Relaxed structures: Fm-3m Au(110) on P63mc AlN(11-20)

9 cells of Au(110) on 4 of AlN(11-20), with [1-1-2] along [0001]; the film is strained by +0.6% and −1.3% in the plane and +0.7% along its normal. The learned potential PET-MAD placed the film on the substrate, for up to three pairs of terminations. DFT then relaxed up to 6 Å on each side of the interface, with the rest of the substrate held and the rest of the film rigid, and the same atoms of each slab alone.

The interface (Al96Au72N96), relaxed in r2SCAN+rVV10:
264
Lattice="4.9718 0 0 0 21.4883 0 0 0 43.2" pbc="T T F"
N 3.107 0.896 7.033
N 0.623 4.478 7.034
N 3.107 6.269 7.033
N 0.623 9.85 7.034
N 3.107 11.641 7.033
N 0.623 15.223 7.034
N 3.107 17.013 7.033
N 0.623 20.595 7.034
Al 4.869 0.734 7.205
Al 2.385 4.64 7.202
Al 4.869 6.106 7.205
Al 2.385 10.012 7.202
Al 4.869 11.478 7.205
Al 2.385 15.384 7.202
Al 4.869 16.85 7.205
Al 2.385 20.756 7.202
Al 2.488 1.804 8.517
Al 0.001 3.568 8.516
Al 2.488 7.176 8.517
Al 0.001 8.94 8.516
Al 2.488 12.548 8.517
Al 0.001 14.312 8.516
Al 2.488 17.921 8.517
Al 0.001 19.684 8.516
N 0.591 1.79 8.554
N 3.077 3.582 8.552
N 0.591 7.162 8.554
N 3.077 8.954 8.552
N 0.591 12.534 8.554
N 3.077 14.327 8.552
N 0.591 17.906 8.554
N 3.077 19.699 8.552
N 3.063 0.905 10.11
Al 4.963 0.891 10.129
N 0.577 4.468 10.109
Al 2.478 4.482 10.127
N 3.063 6.277 10.11
Al 4.963 6.263 10.129
N 0.577 9.84 10.109
Al 2.478 9.854 10.127
N 3.063 11.649 10.11
Al 4.963 11.635 10.129
N 0.577 15.212 10.109
Al 2.478 15.226 10.127
N 3.063 17.021 10.11
Al 4.963 17.007 10.129
N 0.577 20.584 10.109
Al 2.478 20.598 10.127
N 0.582 1.79 11.662
Al 2.478 1.794 11.664
N 3.068 3.582 11.661
Al 4.963 3.579 11.664
N 0.582 7.162 11.662
Al 2.478 7.166 11.664
N 3.068 8.954 11.661
Al 4.963 8.951 11.664
N 0.582 12.534 11.662
Al 2.478 12.538 11.664
N 3.068 14.326 11.661
Al 4.963 14.323 11.664
N 0.582 17.906 11.662
Al 2.478 17.91 11.664
N 3.068 19.698 11.661
Al 4.963 19.695 11.664
N 3.066 0.895 13.21
Al 4.963 0.895 13.21
N 0.58 4.477 13.21
Al 2.478 4.477 13.21
N 3.066 6.267 13.21
Al 4.963 6.267 13.21
N 0.58 9.849 13.21
Al 2.478 9.849 13.21
N 3.066 11.639 13.21
Al 4.963 11.639 13.21
N 0.58 15.221 13.21
Al 2.478 15.221 13.21
N 3.066 17.012 13.21
Al 4.963 17.012 13.21
N 0.58 20.593 13.21
Al 2.478 20.593 13.21
N 0.58 1.791 14.761
Al 2.478 1.791 14.761
N 3.066 3.581 14.761
Al 4.963 3.581 14.761
N 0.58 7.163 14.761
Al 2.478 7.163 14.761
N 3.066 8.954 14.761
Al 4.963 8.954 14.761
N 0.58 12.535 14.761
Al 2.478 12.535 14.761
N 3.066 14.326 14.761
Al 4.963 14.326 14.761
N 0.58 17.907 14.761
Al 2.478 17.907 14.761
N 3.066 19.698 14.761
Al 4.963 19.698 14.761
N 3.066 0.895 16.312
Al 4.963 0.895 16.312
N 0.58 4.477 16.312
Al 2.478 4.477 16.312
N 3.066 6.267 16.312
Al 4.963 6.267 16.312
N 0.58 9.849 16.312
Al 2.478 9.849 16.312
N 3.066 11.639 16.312
Al 4.963 11.639 16.312
N 0.58 15.221 16.312
Al 2.478 15.221 16.312
N 3.066 17.012 16.312
Al 4.963 17.012 16.312
N 0.58 20.593 16.312
Al 2.478 20.593 16.312
N 0.58 1.791 17.863
Al 2.478 1.791 17.863
N 3.066 3.581 17.863
Al 4.963 3.581 17.863
N 0.58 7.163 17.863
Al 2.478 7.163 17.863
N 3.066 8.954 17.863
Al 4.963 8.954 17.863
N 0.58 12.535 17.863
Al 2.478 12.535 17.863
N 3.066 14.326 17.863
Al 4.963 14.326 17.863
N 0.58 17.907 17.863
Al 2.478 17.907 17.863
N 3.066 19.698 17.863
Al 4.963 19.698 17.863
N 3.072 0.903 19.424
Al 4.97 0.9 19.412
N 0.58 4.47 19.436
Al 2.481 4.474 19.427
N 3.064 6.269 19.432
Al 4.966 6.265 19.428
N 0.574 9.841 19.421
Al 2.473 9.842 19.418
N 3.057 11.633 19.415
Al 4.955 11.639 19.411
N 0.582 15.228 19.402
Al 2.474 15.224 19.4
N 3.075 17.011 19.402
Al 4.97 17.011 19.411
N 0.59 20.598 19.41
Al 2.486 20.598 19.406
N 3.056 14.334 20.933
Al 4.948 14.338 20.943
Al 2.498 17.906 20.939
Al 0.014 19.684 20.949
N 3.091 19.695 20.944
N 0.589 1.791 20.964
Al 2.485 1.797 20.979
N 3.067 3.591 20.995
Al 4.967 3.582 21.001
N 0.575 7.138 21.002
Al 2.477 7.15 21.001
N 3.057 8.944 20.978
Al 4.955 8.938 20.964
N 0.559 12.547 20.953
Al 2.457 12.55 20.955
N 0.603 17.903 20.963
Al 0.007 0.86 22.491
N 3.098 0.866 22.528
N 0.57 9.892 22.497
Al 2.457 9.875 22.517
N 3.027 11.645 22.509
Al 4.911 11.661 22.505
N 0.592 15.249 22.489
Al 2.475 15.22 22.508
Al 0.031 17.019 22.542
N 3.117 16.995 22.483
N 0.637 20.587 22.49
Al 2.515 20.589 22.496
N 0.585 4.448 22.606
Al 2.483 4.462 22.579
Al 0.004 6.244 22.591
N 3.084 6.252 22.581
Al 4.875 14.295 23.929
Al 2.514 17.977 23.899
N 3.197 19.651 23.937
N 0.628 1.729 23.995
N 3.117 3.453 24.024
N 0.674 7.277 23.988
N 3.1 8.991 24.041
Al 4.931 8.969 23.961
N 0.548 12.564 24.002
Al 2.395 12.605 24.022
N 3.067 14.297 23.95
N 0.691 17.966 24.032
Al 0.051 19.691 24.021
Al 2.473 1.725 24.062
Al 4.966 3.474 24.131
Al 2.509 7.217 24.102
Au 0.402 0.323 25.677
Au 2.252 10.181 25.736
Au 1.923 3.847 25.833
Au 4.201 12.293 25.851
Au 3.677 5.876 26.033
Au 1.607 17.329 26.134
Au 3.207 19.978 26.145
Au 0.547 7.878 26.206
Au 0.27 14.934 26.327
Au 2.844 1.181 26.745
Au 4.562 3.296 27.219
Au 1.685 12.499 27.171
Au 4.111 17.497 27.408
Au 4.805 10.222 27.483
Au 2.765 15.058 27.501
Au 0.837 19.862 27.475
Au 2.955 8.001 27.599
Au 1.149 5.588 27.67
Au 0.27 0.869 28.71
Au 3.982 12.748 28.732
Au 2.096 3.071 28.773
Au 2.243 10.374 28.922
Au 1.797 17.611 28.948
Au 3.45 20.021 28.886
Au 3.637 5.521 29.02
Au 0.438 7.97 29.023
Au 0.341 15.186 29.053
Au 2.81 0.849 30.322
Au 4.548 3.136 30.303
Au 1.324 12.761 30.286
Au 1.175 5.555 30.449
Au 2.884 8.016 30.431
Au 4.597 10.451 30.389
Au 2.848 15.154 30.387
Au 4.401 17.604 30.367
Au 1.096 20.013 30.368
Au 0.365 0.848 31.828
Au 2.022 3.236 31.828
Au 3.679 5.623 31.828
Au 0.365 8.011 31.828
Au 2.022 10.398 31.828
Au 3.679 12.786 31.828
Au 0.365 15.174 31.828
Au 2.022 17.561 31.828
Au 3.679 19.949 31.828
Au 2.85 0.848 33.254
Au 4.507 3.236 33.254
Au 1.193 5.623 33.254
Au 2.85 8.011 33.254
Au 4.507 10.398 33.254
Au 1.193 12.786 33.254
Au 2.85 15.174 33.254
Au 4.507 17.561 33.254
Au 1.193 19.949 33.254
Au 0.365 0.842 34.836
Au 2.022 3.229 34.836
Au 3.68 5.617 34.836
Au 0.365 8.005 34.836
Au 2.022 10.392 34.836
Au 3.68 12.78 34.836
Au 0.365 15.167 34.836
Au 2.022 17.555 34.836
Au 3.68 19.943 34.836
Au 2.853 0.84 36.113
Au 4.51 3.228 36.113
Au 1.195 5.616 36.113
Au 2.853 8.003 36.113
Au 4.51 10.391 36.113
Au 1.195 12.778 36.113
Au 2.853 15.166 36.113
Au 4.51 17.553 36.113
Au 1.195 19.941 36.113

The strained slab of Fm-3m Au(110) alone (Au72), relaxed in r2SCAN+rVV10:
72
Lattice="4.9718 0 0 0 21.4883 0 0 0 24" pbc="T T F"
Au 0.373 0.837 7.01
Au 2.03 3.225 7.01
Au 3.687 5.612 7.01
Au 0.373 8 7.01
Au 2.03 10.388 7.01
Au 3.687 12.775 7.01
Au 0.373 15.163 7.01
Au 2.03 17.55 7.01
Au 3.687 19.938 7.01
Au 2.858 0.837 8.277
Au 4.516 3.225 8.277
Au 1.201 5.612 8.277
Au 2.858 8 8.277
Au 4.516 10.388 8.277
Au 1.201 12.775 8.277
Au 2.858 15.163 8.277
Au 4.516 17.55 8.277
Au 1.201 19.938 8.277
Au 0.372 0.838 9.855
Au 2.029 3.225 9.855
Au 3.686 5.613 9.855
Au 0.372 8.001 9.855
Au 2.029 10.388 9.855
Au 3.686 12.776 9.855
Au 0.372 15.164 9.855
Au 2.029 17.551 9.855
Au 3.686 19.939 9.855
Au 2.857 0.839 11.27
Au 4.514 3.226 11.27
Au 1.2 5.614 11.27
Au 2.857 8.001 11.27
Au 4.514 10.389 11.27
Au 1.2 12.777 11.27
Au 2.857 15.164 11.27
Au 4.514 17.552 11.27
Au 1.2 19.939 11.27
Au 0.371 0.839 12.747
Au 2.028 3.227 12.747
Au 3.686 5.614 12.747
Au 0.371 8.002 12.747
Au 2.028 10.39 12.747
Au 3.686 12.777 12.747
Au 0.371 15.165 12.747
Au 2.028 17.552 12.747
Au 3.686 19.94 12.747
Au 2.856 0.839 14.173
Au 4.514 3.227 14.173
Au 1.199 5.614 14.173
Au 2.856 8.002 14.173
Au 4.514 10.39 14.173
Au 1.199 12.777 14.173
Au 2.856 15.165 14.173
Au 4.514 17.552 14.173
Au 1.199 19.94 14.173
Au 0.371 0.833 15.755
Au 2.029 3.221 15.755
Au 3.686 5.608 15.755
Au 0.371 7.996 15.755
Au 2.029 10.384 15.755
Au 3.686 12.771 15.755
Au 0.371 15.159 15.755
Au 2.029 17.546 15.755
Au 3.686 19.934 15.755
Au 2.859 0.832 17.032
Au 4.516 3.219 17.032
Au 1.202 5.607 17.032
Au 2.859 7.995 17.032
Au 4.516 10.382 17.032
Au 1.202 12.77 17.032
Au 2.859 15.157 17.032
Au 4.516 17.545 17.032
Au 1.202 19.932 17.032
